Relaxed structures: amorphous Al32La31Si25Zr12 oxide

A learned potential made each cell by melting and quenching, and DFT then relaxed it at 0 K.

A cell of the glass, with its volume free (Al12La12O64Si9Zr5), relaxed in r2SCAN+rVV10:
102
Lattice="11.1864 0 0 0 11.1864 0 0 0 11.1864" pbc="T T T"
O 0.848 9.052 0.104
O 5.401 0.826 0.309
O 7.799 1.445 0.28
O 3.776 6.109 0.408
Al 8.515 11.081 0.748
O 1.772 4.054 0.848
O 1.431 0.872 0.982
O 6.439 5.06 0.994
Si 7.032 6.583 0.98
Al 5.604 10.386 0.958
La 10.678 4.668 1.197
La 10.185 8.413 1.5
O 10.036 10.821 1.552
O 8.505 6.62 1.719
O 4.047 10.01 1.69
O 7.194 10.385 1.74
O 0.679 6.714 1.802
O 5.883 7.366 1.779
O 4.258 3.617 1.872
La 6.593 2.907 2.151
Zr 4.579 5.809 2.235
O 3.49 7.65 2.794
O 0.439 3.081 2.897
Zr 2.509 3.423 2.896
La 0.498 0.522 3.035
Si 3.447 9.272 2.974
O 8.708 3.711 3.071
O 1.853 9.41 3.261
O 2.737 1.404 3.425
O 2.761 5.369 3.396
Zr 1.512 7.161 3.495
O 5.737 1.277 3.619
O 5.926 5.015 3.807
O 10.752 8.081 3.827
O 10.486 5.317 3.879
Al 10.272 3.459 4.01
La 8.101 6.007 3.985
O 6.907 8.184 4.159
O 4.396 9.7 4.234
La 7.093 10.511 4.211
Al 4.192 1.503 4.445
O 9.412 10.502 4.364
O 10.11 1.814 4.586
O 3.857 3.209 4.755
Al 10.312 9.156 5.104
Al 11.047 5.632 5.511
O 1.252 6.648 5.537
Al 5.934 7.781 5.535
Zr 4.889 4.697 5.654
O 4.522 6.758 5.677
O 0.02 3.885 5.754
Si 4.258 10.063 5.837
O 4.16 0.476 5.901
Zr 9.83 0.545 6.038
O 0.139 10.277 6.023
O 7.771 0.846 6.245
O 9.035 8.631 6.161
O 7.142 6.791 6.349
O 9.635 6.099 6.392
O 5.68 9.39 6.376
O 3.037 9.36 6.558
Si 8.62 7.257 6.854
O 6.114 4.228 7.041
O 0.207 1.575 7.074
Si 0.013 3.164 7.225
O 3.465 4.621 7.265
La 2.783 7.097 7.41
O 9.764 3.464 7.875
La 1.784 10.943 7.882
Al 7.678 0.962 7.98
O 1.127 3.932 8.11
O 9.101 11.061 8.119
Si 2.717 3.59 8.279
O 2.918 2.006 8.406
O 8.397 7.482 8.422
O 4.735 7.342 8.866
O 1.895 8.638 8.852
O 10.545 8.898 8.857
La 6.488 8.953 8.92
O 6.457 0.381 9.12
O 7.895 2.335 9.08
La 5.712 4.976 9.184
Si 9.024 3.508 9.326
Si 9.885 10.272 9.328
O 8.223 4.936 9.427
O 3.232 4.16 9.738
O 11.105 0.07 9.774
Al 8.762 6.563 9.834
Al 0.491 7.9 9.846
O 1.606 6.457 9.995
O 2.644 10.914 10.128
O 5.676 2.889 10.267
Si 6.53 1.512 10.373
O 8.743 10.024 10.496
O 9.97 3.43 10.601
O 10.251 6.913 10.629
O 7.271 7.089 10.641
La 3.373 8.373 10.765
O 5.47 9.362 10.759
La 3.305 1.869 10.943
Al 2.436 5.23 10.908
Al 1.093 10.81 11.013

A cell of the glass, with its volume free (Al12La12O64Si10Zr4), relaxed in r2SCAN+rVV10:
102
Lattice="11.1488 0 0 0 11.1488 0 0 0 11.1488" pbc="T T T"
La 10.403 9.753 0.114
La 8.249 4.668 0.41
O 5.75 5.224 0.443
O 2.64 5.862 0.412
O 4.023 1.481 0.586
O 0.353 2.355 0.659
La 2.515 3.357 0.792
Zr 7.189 8.442 0.854
O 10.672 5.666 1.074
O 8.534 2.58 1.3
O 8.455 7.075 1.403
Al 10.15 2.037 1.747
O 7.997 10.061 1.717
La 2.809 10.811 2.001
La 6.108 2.203 2.091
La 1.812 7.057 2.055
O 10.117 0.331 2.249
Al 5.564 5.502 2.21
Al 9.99 6.91 2.208
O 5.932 7.395 2.173
O 10.997 8.344 2.176
O 4.402 3.948 2.305
O 7.008 4.587 2.7
O 3.46 8.658 2.71
O 4.545 0.646 3.02
Si 8.812 10.794 2.951
O 10.617 3.119 3.094
O 1.743 4.712 3.211
O 2.103 2.234 3.393
O 7.793 0.879 3.47
O 4.264 6.135 3.496
Al 4.801 7.845 3.462
Al 3.459 4.578 3.632
Si 0.925 3.336 3.764
O 10.206 6.204 3.764
O 9.084 9.823 4.161
O 2.303 10.806 4.292
La 8.671 4.582 4.51
Zr 3.774 1.393 4.695
O 5.809 2.012 4.739
Si 7.248 1.318 4.969
O 3.779 3.63 5.047
O 5.633 8.273 5.029
O 7.999 6.741 5.113
La 9.989 8.097 5.294
O 0.61 3.436 5.353
O 8.164 2.387 5.698
O 4.4 10.853 5.784
O 7.113 11.058 5.794
Al 6.504 6.836 5.938
Al 5.766 9.837 5.937
O 5.901 5.12 5.986
O 1.034 6.919 5.987
Zr 2.41 10.252 6.175
Si 4.406 4.513 6.298
O 3.426 5.793 6.283
O 2.422 1.246 6.388
O 0.386 9.964 6.433
Al 1.022 2.27 6.589
O 3.235 8.368 6.615
Si 2.429 6.967 6.802
O 9.041 4.598 6.948
O 10.829 1.278 7.221
O 4.456 3.507 7.53
La 11.052 5.396 7.534
O 9.164 10.252 7.505
Si 10.66 10.819 7.497
O 6.609 7.344 7.59
O 9.665 7.402 7.55
Al 7.563 10.902 7.568
O 6.175 9.827 7.666
La 7.239 3.459 7.77
O 1.494 3.318 7.888
O 2.071 6.604 8.351
O 2.715 10.206 8.416
O 7.505 1.165 8.511
Al 3.206 2.616 8.624
Zr 8.216 7.274 8.823
La 4.558 8.762 8.936
O 0.209 10.631 8.992
O 4.542 1.472 9.097
O 6.987 5.41 9.401
O 4.313 6.234 9.401
O 1.98 1.381 9.492
Si 1.783 10.921 9.514
La 10.926 2.407 9.607
O 8.585 3.142 9.763
Al 2.635 5.576 9.764
O 3.163 3.872 9.865
O 0.746 5.02 9.921
O 9.561 5.971 9.861
Al 8.024 1.489 10.196
Si 5.686 6.02 10.183
O 8.431 8.705 10.287
O 6.12 7.589 10.448
O 9.504 0.668 10.532
Si 4.944 0.842 10.512
O 4.929 10.356 10.647
Si 10.982 6.161 10.676
O 0.404 7.644 10.716
O 6.459 1.368 10.999
O 1.711 10.343 11.026

A cell of the glass, with its volume free (Al12La12O64Si9Zr5), relaxed in r2SCAN+rVV10:
102
Lattice="11.1156 0 0 0 11.1156 0 0 0 11.1156" pbc="T T T"
O 9.164 5.81 0.519
La 1.497 9.193 0.515
O 7.043 4.197 0.684
O 3.749 9.13 0.734
O 3.892 2.942 0.82
La 8.958 11.085 0.859
O 6.015 7.473 0.989
Al 7.15 2.527 1.243
O 11.096 7.559 1.187
O 5.092 0.361 1.288
Si 1.351 1.04 1.339
O 2.052 5.173 1.392
O 0.995 2.609 1.485
O 8.411 8.476 1.588
Al 2.49 3.503 1.661
Al 9.527 7.102 1.718
O 8.734 2.224 1.873
O 2.737 0.702 2.083
O 0.3 0.04 2.221
O 4.636 5.398 2.182
Si 6.94 8.011 2.184
Al 4.421 1.74 2.254
O 5.976 2.658 2.524
O 2.285 8.098 2.627
O 8.007 0.138 3.007
Zr 2.983 6.277 2.968
O 6.245 9.244 2.978
La 3.935 9.868 3.106
O 3.037 3.086 3.313
O 7.276 6.908 3.33
O 9.764 6.686 3.451
Al 8.697 1.728 3.623
La 6.335 4.676 3.694
O 4.596 0.853 3.87
Al 0.373 0.556 3.995
O 10.464 1.928 3.979
La 10.774 4.249 4.019
O 1.39 5.925 4.106
Al 7.126 10.257 4.15
La 0.588 8.085 4.281
O 8.301 3.352 4.368
O 4.167 7.002 4.522
Al 8.56 7.226 4.731
O 1.875 0.994 4.836
Si 2.585 2.501 4.785
O 8.432 9.145 4.886
O 2.304 9.482 5.043
O 10.744 10.389 4.973
O 8.514 0.714 5.311
O 1.454 3.479 5.393
O 5.987 10.461 5.48
Al 5.082 0.961 5.555
O 4.97 4.829 5.686
Si 9.262 10.435 5.692
O 3.842 2.504 5.782
O 7.746 6.107 5.788
Si 4.374 6.328 5.971
O 10.14 7.275 6.028
O 6.22 2.107 6.268
O 10.29 4.537 6.33
La 8.378 2.867 6.691
Zr 2.279 10.499 6.721
Al 5.217 3.465 6.864
O 3.03 6.091 6.859
O 4.154 0.342 7.031
O 5.372 7.17 6.954
Si 10.363 5.978 7.053
O 9.162 10.27 7.262
O 6.661 4.252 7.63
La 1.837 3.98 7.685
Zr 7.159 6.265 7.745
O 3.273 9.057 7.707
La 5.69 9.501 7.762
O 0.649 10.119 7.843
O 0.632 6.181 7.883
O 10.147 2.028 8.248
O 9.223 6.126 8.214
O 2.019 1.261 8.26
O 4.133 3.156 8.265
O 7.51 8.229 8.253
Al 3.787 1.44 8.443
Zr 2.88 7.228 8.614
La 9.848 8.567 8.561
Zr 0.267 0.481 9.204
O 4.746 0.672 9.648
O 2.752 5.411 9.619
Si 10.098 2.867 9.683
O 0.353 3.72 9.657
O 4.585 7.535 9.686
O 1.379 7.839 9.804
O 8.819 3.829 9.882
O 7.012 5.808 9.865
O 10.382 10.074 10.237
O 6.193 9.897 10.529
O 10.151 1.591 10.664
La 0.619 5.78 10.721
Si 8.041 4.978 10.771
Si 5.674 0.308 10.919
O 1.433 0.46 10.93
O 7.009 1.294 11.046
La 4.758 5.045 10.985
Al 5.135 8.534 11.023

A cell of the glass, with its volume free (Al13La11O64Si10Zr4), relaxed in r2SCAN+rVV10:
102
Lattice="11.1213 0 0 0 11.1213 0 0 0 11.1213" pbc="T T T"
O 5.709 5.685 0.022
O 3.149 1.672 0.143
O 0.838 3.101 0.18
O 3.359 7.923 0.242
Al 6.92 9.839 0.324
O 5.659 1.648 0.422
Si 1.503 1.666 0.355
La 10.589 10.377 0.703
Zr 7.606 2.173 0.855
La 1.183 7.168 0.875
O 8.286 6.605 1.052
Si 4.299 1.172 1.213
O 5.91 8.709 1.173
O 7.606 0.024 1.285
Al 4.181 8.973 1.319
O 3.975 10.705 1.512
O 1.145 0.845 1.711
O 9.266 3.707 1.69
O 0.884 9.231 2.011
Al 9.095 5.502 2.129
La 6.11 6.607 2.231
O 10.768 5.883 2.335
O 9.429 1.317 2.437
O 4.254 1.911 2.612
O 6.805 2.715 2.599
Si 9.945 2.799 2.926
O 2.245 5.793 2.939
O 3.638 8.253 2.906
Al 8.164 0.117 2.967
O 9.011 9.754 3.219
O 0.298 3.308 3.326
O 7.767 5.292 3.32
La 2.073 10.573 3.399
Al 0.679 5.066 3.494
Si 3.12 6.906 3.788
O 6.997 8.105 3.809
Al 5.504 1.794 3.872
Al 7.48 3.682 3.899
O 6.799 0.501 3.998
O 9.068 3.08 4.309
O 4.552 6.321 4.312
Si 8.425 8.719 4.336
O 9.51 7.534 4.565
O 2.08 7.404 4.872
O 4.236 1.153 4.985
O 6.257 3.094 5.014
O 10.905 5.348 5.026
O 0.429 9.697 5.184
O 1.171 0.983 5.318
O 9.744 0.708 5.571
Si 10.072 6.56 5.739
La 5.598 8.668 5.655
O 7.954 9.458 5.713
O 2.024 3.635 5.854
Si 11.119 11.082 5.925
Al 1.377 8.445 6.039
O 3.094 9.532 5.995
Zr 2.883 1.841 6.202
La 10.809 3.17 6.197
La 7.49 0.735 6.285
La 5.177 4.903 6.301
O 0.031 7.395 6.648
O 8.885 6.031 6.696
O 6.318 6.812 6.811
O 5.726 10.668 7.06
O 4.107 2.986 7.296
O 3.379 5.859 7.362
O 0.191 10.944 7.519
Si 3.038 9.649 7.623
Al 7.812 7.009 7.778
O 1.738 8.674 7.856
O 1.443 2.313 7.985
Zr 2.22 4.379 8.036
O 2.866 0.098 8.082
O 0.212 4.875 8.099
O 9.565 2.447 8.17
O 7.065 8.665 8.341
O 4.271 8.904 8.381
Al 1.226 0.695 8.584
O 7.085 1.769 8.601
O 9.335 7.846 8.637
Al 5.768 9.829 8.577
O 8.804 10.989 8.557
O 5.877 4.595 8.743
Zr 0.288 7.301 8.814
Si 8.612 1.43 9.012
Al 8.545 9.361 8.989
La 4.858 2.424 9.352
O 7.731 6.203 9.476
O 3.318 4.143 9.639
La 4.061 6.603 9.551
O 1.785 6.358 9.705
La 10.307 3.932 10.042
Si 6.711 5.035 10.05
O 6.035 10.487 10.116
O 0.91 0.646 10.293
O 0.157 8.698 10.356
O 10.354 6.254 10.476
O 9.073 1.562 10.581
Al 8.842 7.17 10.585
O 7.553 3.802 10.689
O 8.407 9.001 10.766

A cell of the glass, with its volume free (Al12La12O64Si9Zr5), relaxed in r2SCAN+rVV10:
102
Lattice="11.1907 0 0 0 11.1907 0 0 0 11.1907" pbc="T T T"
Al 0.786 10.068 0.12
Al 10.513 1.752 0.227
O 4.314 4.863 0.24
Zr 8.75 10.286 0.179
O 4.308 10.044 0.54
O 0.481 0.535 0.686
La 8.213 3.946 0.732
O 9.27 6.284 0.792
O 1.653 3.747 1.12
Al 7.731 7.341 1.065
O 6.763 5.875 1.177
La 1.972 7.034 1.248
O 6.629 8.787 1.45
La 2.745 0.574 1.563
O 4.692 2.036 1.644
O 9.817 2.535 1.616
O 4.279 7.612 1.628
Si 5.038 9.041 1.582
O 1.555 9.443 1.599
Zr 5.01 5.709 2.136
O 8.881 10.469 2.115
Al 9.824 6.519 2.438
O 7.24 2.138 2.563
Al 2.004 3.956 2.823
O 0.159 7.224 2.764
O 8.465 7.553 2.761
Si 5.699 2.395 2.883
O 3.055 5.383 2.907
O 4.99 9.804 3.042
O 5.656 4.002 3.101
O 9.381 4.957 3.169
O 2.575 2.428 3.39
La 9.169 1.223 3.481
La 0.749 9.189 3.85
O 0.734 4.373 3.904
O 5.533 6.609 3.905
La 7.302 9.126 3.891
O 2.735 11.089 4.123
O 5.106 1.561 4.253
Si 10.418 4.494 4.378
O 2.931 8.332 4.37
Al 3.864 9.775 4.368
Al 3.267 1.501 4.648
O 7.404 0.096 4.684
La 7.315 5.278 4.859
O 10.582 10.871 4.902
O 9.781 3.115 4.976
La 3.646 6.265 5.274
O 10.234 5.657 5.482
Al 6.002 0.543 5.556
O 7.486 7.427 5.652
O 5.295 4.466 5.767
O 4.913 10.207 5.792
O 0.588 7.929 5.921
O 8.898 9.42 6.195
O 3.444 1.813 6.345
Si 9.965 10.655 6.398
Al 10.962 6.561 6.821
Si 8.237 8.094 6.907
O 9.345 0.787 7.039
O 6.216 1.521 6.999
O 8.018 4.604 7.033
Zr 4.802 3.159 7.093
O 2.391 9.629 7.066
O 4.23 7.537 7.168
Al 4.146 9.28 7.222
La 9.937 2.934 7.349
Si 0.988 8.843 7.269
O 3.082 4.536 7.36
O 11.13 10.1 7.43
O 9.43 7.186 7.532
O 0.412 5.086 7.686
O 1.14 2.606 7.809
O 7.191 8.55 8.018
Si 1.666 4.112 8.066
O 0.711 7.647 8.311
Si 7.474 4.415 8.544
La 2.58 0.731 8.619
O 5.833 4.456 8.609
O 4.345 10.175 8.716
O 8.003 2.831 8.8
O 4.72 2.049 8.987
Zr 6.725 1.314 9.189
La 4.157 6.278 9.279
Al 6.731 8.906 9.63
O 2.124 4.234 9.668
O 8.242 5.238 9.692
La 10.059 7.025 9.889
O 7.051 10.631 9.975
O 5.248 8.158 10.065
Al 3.695 9.264 10.2
O 2.099 10.258 10.169
O 11.007 3.147 10.424
O 2.773 7.72 10.384
O 9.205 0.877 10.618
O 8.054 8.274 10.688
O 2.938 1.697 10.784
O 6.463 2.409 10.851
Zr 4.484 2.922 10.93
Si 0.986 4.176 10.907
O 10.485 9.281 10.896
O 0.517 5.713 11.016

A cell of the glass, with its volume free (Al12La12O64Si10Zr4), relaxed in r2SCAN+rVV10:
102
Lattice="11.0718 0 0 0 11.0718 0 0 0 11.0718" pbc="T T T"
Si 10.144 7.133 0.223
O 4.552 1.491 0.602
Al 6.412 4.762 0.597
O 9.364 8.516 0.575
O 3.12 6.037 0.727
Al 7.999 0.604 0.915
O 2.005 3.441 1.004
O 4.756 8.632 1.004
O 4.982 3.925 1.257
O 1.837 9.321 1.377
Al 3.347 4.472 1.487
O 7.934 4.851 1.46
O 10.376 6.173 1.519
O 7.198 1.906 1.71
O 10.279 2.9 1.688
Al 0.866 2.601 2.101
La 1.717 7.187 2.244
O 9.017 11.066 2.177
O 1.566 1.067 2.286
Al 8.909 5.837 2.536
Si 4.757 9.001 2.624
Zr 9.22 9.161 2.596
Al 2.127 10.578 2.56
O 3.961 10.483 2.806
La 5.203 1.816 2.872
O 8.292 7.376 3.017
O 10.981 8.444 3.104
O 6.255 9.133 3.176
O 3.222 4.694 3.275
O 3.839 7.904 3.447
La 8.679 2.501 3.462
O 0.972 3.516 3.693
O 9.592 4.921 3.859
O 6.447 3.519 3.974
O 1.648 10.026 4.188
O 6.863 0.784 4.318
Si 2.512 3.614 4.322
O 3.363 2.273 4.53
O 1.3 6.751 4.537
O 9.205 9.574 4.63
O 6.217 6.048 4.729
Zr 0.092 5.179 5.023
La 7.158 8.078 5.017
Zr 0.443 8.671 5.09
O 10.048 1.53 5.162
Si 6.255 4.503 5.222
La 3.734 6.527 5.467
Al 9.504 11.026 5.566
O 2.069 4.41 5.695
La 3.283 10.768 5.661
Si 6.606 0.421 5.847
O 10.103 7.127 5.871
O 5.754 10.072 5.999
O 4.862 4.443 6.078
O 7.517 4.089 6.226
O 10.852 10.214 6.446
O 10.196 4.261 6.532
O 2.144 8.504 6.458
O 8.08 0.219 6.58
O 5.797 1.492 6.737
O 5.356 7.792 6.692
O 2.327 1.17 6.966
Si 8.72 4.397 7.246
La 0.314 2.15 7.281
La 3.858 2.886 7.532
Si 9.837 7.015 7.494
Si 5.411 9.136 7.641
O 8.562 5.991 7.655
O 3.913 9.821 7.864
O 0.158 6.516 8.061
O 9.371 8.473 8.132
Al 10.565 9.812 8.109
Al 2.525 8.665 8.269
O 1.782 3.461 8.355
O 6.599 9.994 8.41
O 8.809 3.327 8.457
O 10.106 0.341 8.707
La 7.416 1.268 8.707
O 2.746 6.9 8.916
O 0.961 9.321 8.855
O 5.315 8.173 9.153
O 5.162 1.642 9.302
Al 1.16 6.294 9.434
La 7.521 8.235 10.005
O 0.408 2.144 10.1
O 3.652 3.533 10.07
O 2.962 9.047 10.147
Al 1.786 3.445 10.17
O 9.217 6.386 10.23
Si 10.543 0.827 10.252
O 0.713 4.872 10.298
O 6.462 3.457 10.419
La 4.733 10.607 10.436
Si 4.969 2.708 10.637
Zr 4.212 7.246 10.583
O 9.066 1.36 10.737
Al 1.273 9.331 10.727
O 0.599 7.545 10.768
La 9.581 3.944 10.856
O 6.005 6.315 10.929
O 7.085 10.56 10.971
O 0.136 10.661 10.97
